Relaxed crystal structures

Sc3CrC4 (Immm), relaxed in r2SCAN+rVV10:
{"group": "Immm", "cell": {"a": 3.397, "b": 4.446, "c": 12.147}, "sites": [["Sc", "2a", 0, 0, 0], ["Sc", "4j", 0.5, 0, 0.3089], ["Cr", "2c", 0.5, 0.5, 0], ["C", "8l", 0, 0.3362, 0.3741]]}

Zr2CAs (P63/mmc), relaxed in r2SCAN+rVV10:
{"group": "P6_3/mmc", "cell": {"a": 3.482, "c": 12.486}, "sites": [["Zr", "4f", "1/3", "2/3", 0.6008], ["C", "2a", 0, 0, 0], ["As", "2c", "1/3", "2/3", 0.25]]}

TmCoC (P42/mmc), relaxed in r2SCAN+rVV10:
{"group": "P4_2/mmc", "cell": {"a": 3.597, "c": 6.682}, "sites": [["Tm", "2e", 0, 0, 0.25], ["Co", "2b", 0.5, 0.5, 0], ["C", "2c", 0, 0.5, 0]]}

TiNb2C3 (C2/m), relaxed in r2SCAN+rVV10:
{"group": "C2/m", "cell": {"a": 5.421, "b": 9.393, "c": 5.42, "beta": 109.45}, "sites": [["Ti", "4g", 0, 0.3332, 0], ["Nb", "2a", 0, 0, 0], ["Nb", "2d", 0, 0.5, 0.5], ["Nb", "4h", 0, 0.1684, 0.5], ["C", "4i", 0.2553, 0, 0.7535], ["C", "8j", 0.2494, 0.3314, 0.7546]]}

TiNb2C3 (P-3m1), relaxed in r2SCAN+rVV10:
{"group": "P-3m1", "cell": {"a": 3.132, "c": 7.657}, "sites": [["Ti", "1a", 0, 0, 0], ["Nb", "2d", "1/3", "2/3", 0.3304], ["C", "2d", "1/3", "2/3", 0.8387], ["C", "1b", 0, 0, 0.5]]}
